Relaxed surfaces of Sr2Ga2Ge2O (P63/mmc)

Miller indices refer to the conventional cell with roughly a = 4.2 Å, c = 19.0 Å. A slab's termination, or an adsorbate's site, needn't be the most stable one. Unless it was free, the lattice is the bulk crystal's, which may come from another functional.

A (0001) slab (4 Ga, 4 Ge, 2 O and 4 Sr atoms), relaxed in r2SCAN+rVV10 with the first 7 atoms held:
14
Lattice="4.2371 0 0 -2.1186 3.6694 0 0 0 32.5971" pbc="T T F"
Sr 0 0 12.516
Ge 0 2.446 14.614
Ga 2.119 1.223 15.265
Sr 0 0 17.333
O 2.119 1.223 17.333
Ga 2.119 1.223 19.401
Ge 0 2.446 20.051
O 0 2.446 7.724
Sr 0 0 7.794
Ga 0 2.446 9.751
Ge 2.119 1.223 10.432
Sr 0 0 22.148
Ge 2.119 1.223 24.368
Ga 0 2.446 24.718

A (0001) slab (8 Ga, 8 Ge, 4 O and 8 Sr atoms), relaxed in r2SCAN+rVV10:
28
Lattice="4.2371 0 0 0 7.3389 0 0 0 34.6653" pbc="T T F"
O 2.119 6.248 7.813
Sr 0 7.197 7.84
Ga 2.119 5.923 9.674
Ga 0 2.506 10
Ge 2.119 1.216 10.288
Ge 0 4.885 10.476
Sr 0 0.002 12.466
Sr 2.119 3.706 12.56
Ge 0 2.45 14.621
Ge 2.119 6.154 14.604
Ga 2.119 1.24 15.269
Ga 0 4.915 15.254
Sr 0 0.021 17.335
Sr 2.119 3.691 17.33
O 0 4.914 17.305
O 2.119 1.244 17.36
Ga 2.119 1.245 19.411
Ga 0 4.909 19.396
Ge 2.119 6.12 20.044
Ge 0 2.484 20.061
Sr 0 0.036 22.106
Sr 2.119 3.672 22.2
Ge 2.119 1.215 24.19
Ge 0 4.886 24.377
Ga 2.119 6.176 24.665
Ga 0 2.253 24.992
Sr 2.119 3.528 26.825
O 0 2.579 26.852

A (11-28) slab (28 Ga, 28 Ge, 14 O and 28 Sr atoms), relaxed in r2SCAN+rVV10:
98
Lattice="7.3389 0 0 0 25.6593 0 0 0 25.393" pbc="T T F"
Ge 2.284 8.405 7.213
Ge 5.055 21.235 7.213
Sr 3.273 11.587 7.574
Sr 4.066 24.417 7.574
Ge 5.078 2.633 7.744
Ge 2.261 15.463 7.744
Sr 3.825 5.571 7.811
Sr 3.514 18.401 7.811
Ga 2.919 1.989 8.204
Ga 4.42 14.818 8.204
Ga 4.5 8.623 8.259
O 1.186 12.027 8.266
Ga 2.838 21.453 8.259
O 6.153 24.856 8.266
O 4.744 10.314 8.988
O 2.595 23.144 8.988
Ga 6.072 0.762 9.215
Ge 6.199 7.107 9.21
Ga 1.345 7.465 9.233
Ga 1.267 13.592 9.215
Ge 1.14 19.937 9.21
Ga 5.994 20.294 9.233
Sr 7.187 10.497 9.416
Sr 0.152 23.326 9.416
Sr 7.332 4.242 9.55
Sr 0.007 17.071 9.55
Ge 1.188 1.338 9.703
Ge 6.151 14.167 9.703
Ge 2.451 5.93 10.812
Ge 4.888 18.759 10.812
Sr 3.556 9.51 11.119
Ga 4.816 12.628 11.065
Sr 3.783 22.34 11.119
Ga 2.523 25.458 11.065
Sr 3.69 3.073 11.152
Sr 3.649 15.903 11.152
Ga 4.877 6.492 11.29
O 1.191 9.667 11.296
Ga 2.462 19.321 11.29
O 6.148 22.497 11.296
Ge 4.904 0.139 11.362
Ge 2.435 12.968 11.362
Ge 6.071 4.592 12.494
Ga 1.189 11.108 12.528
Ge 1.268 17.421 12.494
Ga 6.15 23.938 12.528
Sr 0 1.635 12.696
Sr 0.065 8.05 12.696
O 4.851 8.05 12.696
Sr 0 14.465 12.696
O 2.488 20.879 12.696
Sr 7.274 20.879 12.696
Ga 1.189 4.991 12.865
Ge 6.071 11.508 12.899
Ga 6.15 17.821 12.865
Ge 1.268 24.337 12.899
Ge 2.435 3.131 14.031
Ge 4.904 15.961 14.031
O 1.191 6.432 14.097
Ga 4.877 9.608 14.103
O 6.148 19.262 14.097
Ga 2.462 22.437 14.103
Sr 3.649 0.197 14.241
Sr 3.69 13.026 14.241
Ga 4.816 3.471 14.328
Sr 3.556 6.589 14.274
Ga 2.523 16.301 14.328
Sr 3.783 19.419 14.274
Ge 2.451 10.17 14.581
Ge 4.888 22.999 14.581
Ge 6.151 1.932 15.69
Ge 1.188 14.762 15.69
Sr 7.332 11.858 15.843
Sr 0.007 24.687 15.843
Sr 7.187 5.603 15.977
Sr 0.152 18.433 15.977
Ga 1.267 2.508 16.178
Ga 1.345 8.635 16.16
Ge 6.199 8.992 16.183
Ga 6.072 15.337 16.178
Ga 5.994 21.465 16.16
Ge 1.14 21.822 16.183
O 4.744 5.785 16.405
O 2.595 18.615 16.405
O 1.186 4.073 17.127
Ga 4.5 7.476 17.134
O 6.153 16.902 17.127
Ga 2.838 20.306 17.134
Ga 4.42 1.281 17.189
Ga 2.919 14.111 17.189
Ge 2.261 0.636 17.649
Sr 3.825 10.528 17.582
Ge 5.078 13.466 17.649
Sr 3.514 23.358 17.582
Sr 3.273 4.512 17.819
Sr 4.066 17.342 17.819
Ge 2.284 7.694 18.18
Ge 5.055 20.524 18.18

A (10-14) slab (16 Ga, 16 Ge, 8 O and 16 Sr atoms), relaxed in r2SCAN+rVV10 with the first 26 atoms held:
56
Lattice="4.2371 0 0 0 24.2196 0 0 0 26.1024" pbc="T T F"
Ge 2.119 4.142 10.917
Ga 0 22.283 10.899
Ge 0 10.691 11.294
Ga 2.119 16.769 11.311
Sr 2.119 0.991 11.592
Sr 0 7.046 11.592
Sr 2.119 13.101 11.592
Sr 0 19.155 11.592
Ga 2.119 9.432 11.872
Ge 0 15.51 11.89
Ga 0 3.918 12.284
Ge 2.119 22.059 12.266
O 2.119 18.414 12.565
O 0 5.563 13.538
Ge 0 1.918 13.836
Ga 2.119 20.059 13.818
Ge 2.119 8.467 14.212
Ga 0 14.545 14.23
Sr 2.119 4.822 14.511
Sr 0 10.877 14.511
Sr 2.119 16.932 14.511
Sr 0 22.987 14.511
Ga 0 7.208 14.791
Ge 2.119 13.287 14.809
Ga 2.119 1.694 15.203
Ge 0 19.836 15.185
Ge 0 6.532 7.955
Ga 2.119 0.905 8.224
Ge 2.119 12.985 8.236
Ga 0 18.961 8.419
Sr 0 3.332 8.579
Sr 2.119 9.168 8.581
Sr 0 15.34 8.595
Sr 2.119 21.439 8.675
Ga 0 11.993 8.846
Ge 2.119 17.747 8.871
Ga 2.119 5.959 9.131
Ge 0 24.133 9.156
O 0 10.146 9.446
O 0 20.693 9.626
O 2.119 7.992 10.673
O 0 15.986 15.429
O 2.119 3.285 16.477
O 2.119 13.831 16.656
Ge 2.119 24.064 16.946
Ga 0 18.018 16.971
Ge 0 6.23 17.231
Ga 2.119 11.985 17.257
Sr 0 2.538 17.427
Sr 2.119 8.637 17.507
Sr 0 14.809 17.521
Sr 2.119 20.645 17.523
Ga 2.119 5.017 17.683
Ge 0 10.992 17.867
Ga 0 23.072 17.878
Ge 2.119 17.446 18.147

A (10-13) slab (32 Ga, 32 Ge, 16 O and 32 Sr atoms), relaxed in r2SCAN+rVV10 with the first 44 atoms held:
112
Lattice="8.4742 0 0 2.1186 22.1886 0 0 0 28.144" pbc="T T F"
Sr 4.237 0.541 11.984
Sr 8.474 0.541 11.984
Ga 4.237 20.327 12.02
Ga 8.474 20.327 12.02
Ge 2.119 3.508 12.271
Ge 6.356 3.508 12.271
O 4.237 11.332 12.515
O 8.474 11.332 12.515
Ge 2.119 14.299 12.802
Ge 6.356 14.299 12.802
Sr 4.237 16.727 12.78
Sr 8.474 16.727 12.78
Ge 2.119 19.155 12.759
Ge 6.356 19.155 12.759
O 4.237 22.122 13.046
O 8.474 22.122 13.046
Ge 4.237 7.757 13.29
Ge 8.474 7.757 13.29
Ga 4.237 13.127 13.541
Ga 8.474 13.127 13.541
Sr 2.119 10.725 13.577
Sr 6.356 10.725 13.577
Ga 2.119 1.73 14.072
Ga 6.356 1.73 14.072
Sr 4.237 4.723 14.373
Sr 8.474 4.723 14.373
Ga 2.119 7.715 14.675
Ga 6.356 7.715 14.675
Ga 2.119 18.506 15.206
Ga 6.356 18.506 15.206
Sr 4.237 20.909 15.17
Sr 8.474 20.909 15.17
Ge 4.237 1.688 15.457
Ge 8.474 1.688 15.457
O 2.119 9.511 15.701
O 6.356 9.511 15.701
Ge 4.237 17.335 15.945
Ge 8.474 17.335 15.945
Ge 4.237 12.479 15.988
Ge 8.474 12.479 15.988
Sr 2.119 14.907 15.966
Sr 6.356 14.907 15.966
O 2.119 20.302 16.232
O 6.356 20.302 16.232
Ga 2.118 6.15 7.955
Ga 2.119 11.442 8.003
Ga 6.344 11.432 7.976
Sr 4.169 8.668 8.12
Sr 8.543 8.668 8.12
Sr 2.118 2.558 8.992
Sr 6.355 2.583 8.982
Ge 4.252 5.342 8.98
Ge 8.459 5.34 8.978
Ga 2.112 21.835 9.012
Ga 6.36 21.836 9.01
O 2.119 12.996 9.1
O 6.351 12.994 9.085
Ga 6.346 14.863 9.347
O 8.463 1.45 9.383
O 4.248 1.451 9.383
Ga 2.123 14.866 9.372
Ge 4.236 20.683 9.427
Ge 8.473 20.666 9.417
Ge 4.236 16.021 9.592
Ge 8.47 15.989 9.649
Sr 2.121 18.308 9.553
Sr 6.35 18.309 9.556
Ge 6.356 9.705 10.085
Ge 2.119 9.714 10.16
Sr 4.24 12.626 10.417
Sr 8.463 12.625 10.414
Ga 4.229 4.09 11.07
Ga 8.482 4.09 11.07
Sr 6.356 6.718 11.135
Sr 2.118 6.742 11.283
Ga 4.254 9.561 11.506
Ga 8.458 9.562 11.508
Ge 2.118 6.069 16.453
Ge 6.355 6.003 16.563
Ga 2.117 11.327 16.736
Ga 6.358 11.353 16.734
Sr 4.252 8.802 16.757
Sr 8.459 8.806 16.758
Ga 2.219 22.064 17.267
Ga 6.253 22.063 17.267
Sr 2.117 2.676 17.557
Ga 8.596 5.486 17.749
Ga 4.113 5.484 17.751
Sr 6.355 3.21 18.27
Ge 6.355 0.223 18.358
Sr 2.307 19.091 18.364
Sr 6.179 19.092 18.365
Ga 8.478 16.967 18.66
Ge 4.237 21.943 18.75
Ge 6.424 15.678 19.042
Ge 2.058 15.687 19.061
Ga 4.243 16.748 19.065
Sr 8.5 13.434 19.243
Sr 4.213 13.497 19.169
O 4.352 8.246 19.313
O 8.359 8.26 19.306
Ge 2.125 11.09 19.318
Ge 6.345 11.238 19.32
O 4.243 18.514 19.438
O 8.48 18.858 19.397
Sr 2.116 7.368 19.734
Ga 4.289 10.034 19.691
Ga 8.419 10.044 19.698
Ge 0.735 4.418 19.847
Sr 6.359 7.037 19.766
Ge 3.493 4.415 19.85
Ga 8.48 20.585 20.023

A (10-13) slab (32 Ga, 32 Ge, 16 O and 32 Sr atoms), relaxed in r2SCAN+rVV10 with the first 44 atoms held:
112
Lattice="8.4742 0 0 2.1186 22.1886 0 0 0 28.144" pbc="T T F"
Sr 4.237 0.541 11.984
Sr 8.474 0.541 11.984
Ga 4.237 20.327 12.02
Ga 8.474 20.327 12.02
Ge 2.119 3.508 12.271
Ge 6.356 3.508 12.271
O 4.237 11.332 12.515
O 8.474 11.332 12.515
Ge 2.119 14.299 12.802
Ge 6.356 14.299 12.802
Sr 4.237 16.727 12.78
Sr 8.474 16.727 12.78
Ge 2.119 19.155 12.759
Ge 6.356 19.155 12.759
O 4.237 22.122 13.046
O 8.474 22.122 13.046
Ge 4.237 7.757 13.29
Ge 8.474 7.757 13.29
Ga 4.237 13.127 13.541
Ga 8.474 13.127 13.541
Sr 2.119 10.725 13.577
Sr 6.356 10.725 13.577
Ga 2.119 1.73 14.072
Ga 6.356 1.73 14.072
Sr 4.237 4.723 14.373
Sr 8.474 4.723 14.373
Ga 2.119 7.715 14.675
Ga 6.356 7.715 14.675
Ga 2.119 18.506 15.206
Ga 6.356 18.506 15.206
Sr 4.237 20.909 15.17
Sr 8.474 20.909 15.17
Ge 4.237 1.688 15.457
Ge 8.474 1.688 15.457
O 2.119 9.511 15.701
O 6.356 9.511 15.701
Ge 4.237 17.335 15.945
Ge 8.474 17.335 15.945
Ge 4.237 12.479 15.988
Ge 8.474 12.479 15.988
Sr 2.119 14.907 15.966
Sr 6.356 14.907 15.966
O 2.119 20.302 16.232
O 6.356 20.302 16.232
Ga 2.119 6.163 7.977
Ga 2.12 11.442 8.003
Ga 6.354 11.435 7.975
Sr 4.168 8.702 8.106
Sr 8.542 8.701 8.107
Sr 2.118 2.584 8.982
Sr 6.356 2.613 8.972
Ge 4.261 5.353 8.98
Ge 8.45 5.353 8.98
Ga 2.113 21.843 9.016
Ga 6.361 21.842 9.016
O 2.119 13.004 9.111
O 6.355 13.003 9.098
O 4.249 1.459 9.351
O 8.463 1.459 9.351
Ga 2.12 14.867 9.381
Ga 6.354 14.864 9.361
Ge 4.237 20.687 9.434
Ge 8.474 20.671 9.426
Ge 4.238 16.019 9.609
Ge 8.472 16.012 9.619
Sr 2.12 18.307 9.553
Sr 6.354 18.307 9.556
Ge 6.355 9.712 10.086
Ge 2.118 9.72 10.162
Sr 4.243 12.611 10.402
Sr 8.469 12.611 10.401
Ga 4.227 4.1 11.071
Ga 8.484 4.1 11.071
Sr 6.356 6.725 11.119
Sr 2.119 6.751 11.275
Ga 4.254 9.557 11.505
Ga 8.456 9.559 11.506
Ge 2.119 6.069 16.458
Ge 6.355 5.996 16.563
Ga 2.118 11.317 16.731
Ga 6.356 11.344 16.729
Sr 4.253 8.788 16.757
Sr 8.459 8.79 16.757
Ga 2.201 22.061 17.28
Ga 6.271 22.061 17.281
Sr 2.118 2.664 17.545
Ga 8.597 5.464 17.749
Ga 4.113 5.463 17.751
Sr 6.356 3.118 18.079
Ge 6.355 0.143 18.435
Sr 2.273 19.101 18.369
Sr 6.212 19.103 18.37
Ga 8.476 16.934 18.634
Ga 4.244 16.741 18.841
Ge 4.236 21.937 18.755
Ge 6.421 15.653 19.049
Ge 2.062 15.666 19.057
Sr 8.502 13.415 19.23
Sr 4.214 13.48 19.205
O 4.364 8.212 19.334
O 8.349 8.229 19.334
Ge 2.129 11.058 19.308
Ge 6.344 11.22 19.31
O 4.243 18.489 19.34
O 8.48 18.8 19.426
Sr 2.118 7.344 19.734
Ga 4.297 10.003 19.684
Ga 8.413 10.019 19.684
Ge 0.748 4.389 19.847
Ge 3.488 4.385 19.849
Sr 6.36 6.969 19.773
Ga 8.481 20.502 20.141
